Relaxed structures from a DFT study of the reaction AsCl3(g) → AsCl2* + Cl* (dissociative adsorption) at two bonded surface atoms (bare Si and bare Si) on otherwise H-covered Si(110)

They can include metastable forms and reference structures, such as a clean host or a free molecule. Learned potentials proposed many of the starting structures, and made any amorphous part.

A slab (AsCl3H22Si60), relaxed in r2SCAN+rVV10 with the first 24 atoms held:
86
Lattice="11.5311 0 0 0 10.8716 0 0 0 27.5" pbc="T T F"
H 0 0.499 6
H 3.844 0.499 6
H 7.687 0.499 6
H 1.922 3.578 6
H 5.766 3.578 6
H 9.609 3.578 6
H 0 5.934 6
H 3.844 5.934 6
H 7.687 5.934 6
H 1.922 9.014 6
H 5.766 9.014 6
H 9.609 9.014 6
Si 0 1.359 7.217
Si 3.844 1.359 7.217
Si 7.687 1.359 7.217
Si 1.922 2.718 7.217
Si 5.766 2.718 7.217
Si 9.609 2.718 7.217
Si 0 6.795 7.217
Si 3.844 6.795 7.217
Si 7.687 6.795 7.217
Si 1.922 8.154 7.217
Si 5.766 8.154 7.217
Si 9.609 8.154 7.217
Si 0.001 0.001 9.129
Si 3.842 0.005 9.136
Si 1.925 4.07 9.132
Si 5.764 4.081 9.132
Si 9.613 4.078 9.129
Si 0.007 5.433 9.129
Si 3.84 5.436 9.132
Si 7.689 5.434 9.13
Si 1.922 9.517 9.128
Si 5.76 9.515 9.129
Si 9.609 9.517 9.127
Si 7.683 10.87 9.124
Si 7.688 1.356 11.042
Si 9.613 2.71 11.041
Si 0.006 6.794 11.046
Si 3.833 6.802 11.046
Si 7.685 6.8 11.043
Si 9.616 8.146 11.035
Si 5.757 8.153 11.045
Si 3.841 1.343 11.078
Si 0.006 1.354 11.05
Si 1.927 2.717 11.056
Si 5.756 2.708 11.057
Si 1.923 8.171 11.054
Si 7.712 10.822 12.923
Si 0.01 0.001 12.975
Si 3.879 0.025 13.035
Si 1.907 4.068 12.979
Si 5.744 4.149 12.968
Si 9.604 4.067 12.956
Si 7.705 5.445 12.963
Si 11.525 5.432 12.963
Si 3.801 5.469 12.982
Si 1.943 9.523 12.988
Si 5.77 9.5 12.971
Si 9.642 9.485 12.96
Si 5.621 2.381 14.456
Si 7.667 1.329 14.824
Si 11.512 1.372 14.885
Si 1.928 2.694 14.878
Si 9.576 2.703 14.865
Si 3.843 6.817 14.918
Si 7.704 6.789 14.882
Si 11.527 6.782 14.883
Si 1.905 8.141 14.89
Si 5.789 8.13 14.879
Si 9.619 8.139 14.886
Si 3.77 1.234 15.096
H 7.57 0.469 16.037
H 11.492 0.484 16.084
H 1.9 3.575 16.084
H 9.536 3.565 16.083
H 0.002 5.902 16.09
H 3.855 5.904 16.1
H 7.694 5.895 16.08
H 1.825 9.024 16.096
H 5.862 9.017 16.082
H 9.616 9.026 16.088
As 3.87 10.161 17.417
Cl 2.205 0.421 18.3
Cl 5.546 0.339 18.37
Cl 3.798 8.355 18.774

A slab (AsCl3H22Si60), relaxed in r2SCAN+rVV10 with the first 24 atoms held:
86
Lattice="11.5311 0 0 0 10.8716 0 0 0 27.5" pbc="T T F"
H 0 0.499 6
H 3.844 0.499 6
H 7.687 0.499 6
H 1.922 3.578 6
H 5.766 3.578 6
H 9.609 3.578 6
H 0 5.934 6
H 3.844 5.934 6
H 7.687 5.934 6
H 1.922 9.014 6
H 5.766 9.014 6
H 9.609 9.014 6
Si 0 1.359 7.217
Si 3.844 1.359 7.217
Si 7.687 1.359 7.217
Si 1.922 2.718 7.217
Si 5.766 2.718 7.217
Si 9.609 2.718 7.217
Si 0 6.795 7.217
Si 3.844 6.795 7.217
Si 7.687 6.795 7.217
Si 1.922 8.154 7.217
Si 5.766 8.154 7.217
Si 9.609 8.154 7.217
Si 3.844 0 9.134
Si 1.926 4.079 9.13
Si 5.763 4.08 9.13
Si 9.607 4.082 9.126
Si 0.002 5.434 9.128
Si 3.844 5.438 9.135
Si 7.685 5.437 9.132
Si 1.924 9.513 9.127
Si 5.763 9.511 9.131
Si 9.609 9.511 9.13
Si 0.001 10.87 9.128
Si 7.685 10.868 9.126
Si 0 1.373 11.034
Si 7.684 1.364 11.036
Si 9.605 2.722 11.039
Si 0.004 6.791 11.047
Si 9.61 8.148 11.046
Si 1.925 8.151 11.043
Si 5.763 8.15 11.05
Si 3.844 1.36 11.059
Si 1.926 2.723 11.051
Si 5.762 2.721 11.05
Si 3.845 6.786 11.066
Si 7.684 6.79 11.057
Si 7.688 0.003 12.947
Si 11.528 0.023 12.949
Si 1.909 9.528 12.946
Si 9.616 9.525 12.949
Si 1.928 4.063 12.985
Si 5.763 4.068 12.984
Si 9.608 4.077 12.959
Si 0.003 5.425 12.963
Si 3.84 5.439 13.006
Si 7.687 5.434 12.985
Si 5.77 9.509 12.968
Si 3.846 10.865 12.982
Si 1.885 8.162 14.845
Si 3.839 1.346 14.918
Si 7.723 1.344 14.873
Si 11.523 1.363 14.878
Si 1.919 2.701 14.909
Si 5.78 2.66 14.88
Si 9.615 2.723 14.871
Si 3.82 6.842 14.906
Si 7.709 6.817 14.887
Si 11.514 6.801 14.86
Si 5.776 8.143 14.88
Si 9.615 8.172 14.86
H 7.77 0.439 16.056
H 11.479 0.457 16.061
H 1.927 3.599 16.099
H 9.605 3.594 16.085
H 11.523 5.948 16.086
H 3.762 6.009 16.139
H 7.766 5.98 16.117
H 1.813 9.047 16.051
H 5.816 9.047 16.075
H 9.632 9.037 16.077
Cl 5.756 3.904 16.551
As 3.793 10.758 16.924
Cl 5.572 0.639 17.97
Cl 2.246 1.009 18.016
